Relaxed structures from a DFT study of CHNC adsorbed on Ru(0001)

They can include metastable forms and reference structures, such as a clean host or a free molecule. Learned potentials proposed many of the starting structures, and made any amorphous part.

A slab (C2HNRu64), relaxed in rev-vdW-DF2 with the first 32 atoms held:
68
Lattice="10.8425 0 0 -5.4212 9.3898 0 0 0 22.5" pbc="T T F"
Ru 0 1.565 6
Ru 2.711 1.565 6
Ru 5.421 1.565 6
Ru 8.132 1.565 6
Ru -1.355 3.912 6
Ru 1.355 3.912 6
Ru 4.066 3.912 6
Ru 6.777 3.912 6
Ru -2.711 6.26 6
Ru 0 6.26 6
Ru 2.711 6.26 6
Ru 5.421 6.26 6
Ru -4.066 8.607 6
Ru -1.355 8.607 6
Ru 1.355 8.607 6
Ru 4.066 8.607 6
Ru 1.355 0.783 8.138
Ru 4.066 0.783 8.138
Ru 6.777 0.783 8.138
Ru 9.487 0.783 8.138
Ru 0 3.13 8.138
Ru 2.711 3.13 8.138
Ru 5.421 3.13 8.138
Ru 8.132 3.13 8.138
Ru -1.355 5.477 8.138
Ru 1.355 5.477 8.138
Ru 4.066 5.477 8.138
Ru 6.777 5.477 8.138
Ru -2.711 7.825 8.138
Ru 0 7.825 8.138
Ru 2.711 7.825 8.138
Ru 5.421 7.825 8.138
Ru 5.438 1.559 10.247
Ru 1.361 3.916 10.245
Ru 0.014 1.567 10.277
Ru 2.71 1.568 10.273
Ru 8.127 1.561 10.276
Ru -1.341 3.912 10.272
Ru 4.066 3.911 10.276
Ru 6.798 3.903 10.263
Ru 0.014 6.249 10.273
Ru -2.706 6.261 10.264
Ru 2.717 6.252 10.27
Ru 5.428 6.253 10.267
Ru -4.06 8.607 10.273
Ru -1.348 8.59 10.271
Ru 1.36 8.616 10.276
Ru 4.071 8.602 10.268
Ru 1.311 0.752 12.347
Ru 9.473 0.783 12.33
Ru 0.004 3.131 12.327
Ru 8.19 3.148 12.331
Ru -1.348 5.484 12.325
Ru 1.379 5.457 12.332
Ru 4.075 5.475 12.336
Ru 6.783 5.478 12.331
Ru -2.713 7.789 12.329
Ru 0.008 7.772 12.33
Ru 2.701 7.844 12.334
Ru 5.42 7.819 12.324
Ru 4.005 0.708 12.372
Ru 6.829 0.748 12.436
Ru 2.736 3.122 12.431
Ru 5.446 3.248 12.361
C 5.446 1.661 13.58
C 3.176 1.92 14.054
N 4.417 1.42 14.425
H 2.396 1.639 14.78

A slab (C2HNRu64), relaxed in rev-vdW-DF2 with the first 32 atoms held:
68
Lattice="10.8425 0 0 -5.4212 9.3898 0 0 0 22.5" pbc="T T F"
Ru 0 1.565 6
Ru 2.711 1.565 6
Ru 5.421 1.565 6
Ru 8.132 1.565 6
Ru -1.355 3.912 6
Ru 1.355 3.912 6
Ru 4.066 3.912 6
Ru 6.777 3.912 6
Ru -2.711 6.26 6
Ru 0 6.26 6
Ru 2.711 6.26 6
Ru 5.421 6.26 6
Ru -4.066 8.607 6
Ru -1.355 8.607 6
Ru 1.355 8.607 6
Ru 4.066 8.607 6
Ru 1.355 0.783 8.138
Ru 4.066 0.783 8.138
Ru 6.777 0.783 8.138
Ru 9.487 0.783 8.138
Ru 0 3.13 8.138
Ru 2.711 3.13 8.138
Ru 5.421 3.13 8.138
Ru 8.132 3.13 8.138
Ru -1.355 5.477 8.138
Ru 1.355 5.477 8.138
Ru 4.066 5.477 8.138
Ru 6.777 5.477 8.138
Ru -2.711 7.825 8.138
Ru 0 7.825 8.138
Ru 2.711 7.825 8.138
Ru 5.421 7.825 8.138
Ru 8.148 1.591 10.232
Ru 6.785 3.907 10.247
Ru -0.002 6.257 10.244
Ru 0.006 1.556 10.27
Ru 2.702 1.579 10.258
Ru 5.429 1.567 10.272
Ru -1.343 3.914 10.272
Ru 1.359 3.91 10.28
Ru 4.087 3.903 10.276
Ru -2.704 6.257 10.28
Ru 2.71 6.251 10.267
Ru 5.429 6.251 10.265
Ru -4.053 8.604 10.268
Ru -1.348 8.591 10.273
Ru 1.358 8.604 10.281
Ru 4.071 8.606 10.264
Ru 1.329 0.776 12.324
Ru 9.481 0.777 12.325
Ru -0.018 3.119 12.331
Ru 8.129 3.131 12.319
Ru 2.68 3.161 12.338
Ru -1.352 5.489 12.33
Ru 1.339 5.502 12.325
Ru 4.074 5.486 12.328
Ru 6.752 5.453 12.334
Ru -2.751 7.788 12.341
Ru 2.749 7.792 12.331
Ru 5.423 7.824 12.327
Ru 6.867 0.74 12.372
Ru 3.965 0.808 12.386
Ru 5.402 3.111 12.448
Ru 0.026 7.834 12.445
C 5.508 0.071 13.683
C 4.565 2.171 14.082
N 4.761 0.848 14.466
H 3.941 2.715 14.81
